Relaxed structures: BaHf0.5Ge0.5O3/Ba0.5Pb0.5Sn0.5Ti0.5O3 on Ba0.5Pb0.5Sn0.5Ti0.5O3(001)

Each layer is strained to the substrate's lattice, and an alloy is one ordered cell. In a superlattice, the layers' middles were held while the interfaces relaxed.

Bulk BaHf0.5Ge0.5O3, strained in its (001) plane, started from a⁻a⁻c⁻ tilts (BaHf0.5Ge0.5O3), relaxed in r2SCAN:
{"group": "I4/mmm", "cell": {"a": 5.704, "c": 8.059}, "sites": [["Ba", "4d", 0, 0.5, 0.25], ["Ge", "2b", 0, 0, 0.5], ["Hf", "2a", 0, 0, 0], ["O", "4e", 0, 0, 0.2598], ["O", "8h", 0.2404, 0.2404, 0.5]]}

A superlattice of the two layers (18 Ba, 7 Ge, 6 Hf, 72 O, 6 Pb, 6 Sn and 5 Ti atoms), relaxed in r2SCAN:
120
Lattice="5.704 0 0 0 5.704 0 0.0715 -0.0702 48.4072" pbc="T T T"
O 1.458 1.488 0.036
O 4.232 1.474 0.027
Ge 2.878 2.852 0.013
O 1.484 4.216 -0.002
O 4.22 4.222 0.007
Sn 0.004 5.668 0.003
O 2.773 2.846 1.925
O 0.035 0.073 2.046
Pb 0.168 2.667 1.985
Ba 2.883 5.692 2.003
O 4.336 1.401 4.023
O 1.384 1.464 4.017
Sn 2.907 2.847 4.021
O 1.444 4.349 4.038
O 4.338 4.332 4.036
Ti 0.02 5.633 4.03
O 0.038 0.107 6.004
Pb 0.13 2.655 6.024
O 2.829 2.817 6.092
Ba 2.894 5.676 6.061
O 1.473 4.207 8.046
O 1.484 1.434 8.075
O 4.282 1.445 8.111
Ti 2.877 2.826 8.079
O 4.271 4.219 8.083
Sn 0.025 5.678 8.079
O 2.799 2.849 10.055
Pb 0.123 2.911 10.099
O 0.06 5.587 10.142
Ba 2.897 5.685 10.099
O 1.43 1.355 12.114
O 4.361 1.366 12.086
Sn 2.89 2.814 12.118
O 4.35 4.272 12.122
Ti 0.038 5.666 12.118
O 1.419 4.261 12.151
O 5.72 0.041 14.094
Pb 5.658 2.716 14.138
Ba 2.884 5.646 14.138
O 2.981 2.779 14.182
O 1.539 4.201 16.132
O 1.536 1.397 16.155
O 4.322 1.418 16.162
Ti 2.849 2.788 16.152
O 4.34 4.168 16.173
Sn 0.047 5.659 16.157
O 2.989 2.799 18.141
Pb 5.537 2.959 18.174
O 0.039 5.542 18.222
Ba 2.886 5.649 18.179
Ti 0.06 -0.006 20.2
O 1.437 1.301 20.208
O 4.331 1.286 20.196
Sn 2.852 2.782 20.215
O 1.449 4.246 20.219
O 4.392 4.158 20.201
Pb 5.574 2.949 22.2
Ba 2.894 5.641 22.223
O 5.729 5.567 22.167
O 3.032 2.787 22.3
Hf 0.071 -0.036 24.235
O 1.561 1.413 24.228
O 4.289 1.414 24.249
Ge 2.903 2.785 24.236
O 4.305 4.144 24.224
O 1.558 4.158 24.223
Ba 0.067 2.795 26.235
O 2.915 2.791 26.169
O 0.072 5.638 26.331
Ba 2.923 5.634 26.252
O 1.442 1.304 28.262
O 4.402 1.305 28.261
Hf 2.92 2.784 28.262
O 1.441 4.267 28.265
O 4.402 4.266 28.262
Ge 0.07 5.637 28.261
O 0.069 5.636 30.198
Ba 0.069 2.783 30.274
Ba 2.922 5.635 30.275
O 2.922 2.783 30.356
O 1.552 1.411 32.29
O 4.293 1.411 32.29
Ge 2.922 2.782 32.29
O 1.551 4.153 32.29
O 4.293 4.153 32.29
Hf 0.07 5.634 32.29
O 2.922 2.782 34.226
Ba 0.071 2.782 34.305
Ba 2.923 5.634 34.305
O 0.071 5.634 34.383
O 1.442 1.301 36.319
O 4.404 1.301 36.319
Hf 2.923 2.782 36.319
O 1.442 4.263 36.319
O 4.404 4.263 36.319
Ge 0.071 5.634 36.319
Ba 0.071 2.782 38.334
O 0.071 5.634 38.255
Ba 2.923 5.634 38.334
O 2.923 2.782 38.413
O 1.553 1.409 40.355
O 4.295 1.409 40.355
Ge 2.924 2.779 40.354
O 1.553 4.15 40.355
O 4.295 4.15 40.355
Hf 0.072 5.631 40.352
O 2.925 2.778 42.299
Ba 0.074 2.777 42.375
O 0.073 5.627 42.449
Ba 2.925 5.629 42.374
O 1.444 1.292 44.392
O 4.408 1.292 44.39
Hf 2.927 2.775 44.394
O 1.444 4.257 44.394
O 4.407 4.258 44.394
Ge 0.074 5.627 44.383
O 0.073 5.629 46.342
Ba 0.078 2.767 46.437
Ba 2.926 5.629 46.422
O 2.93 2.764 46.495
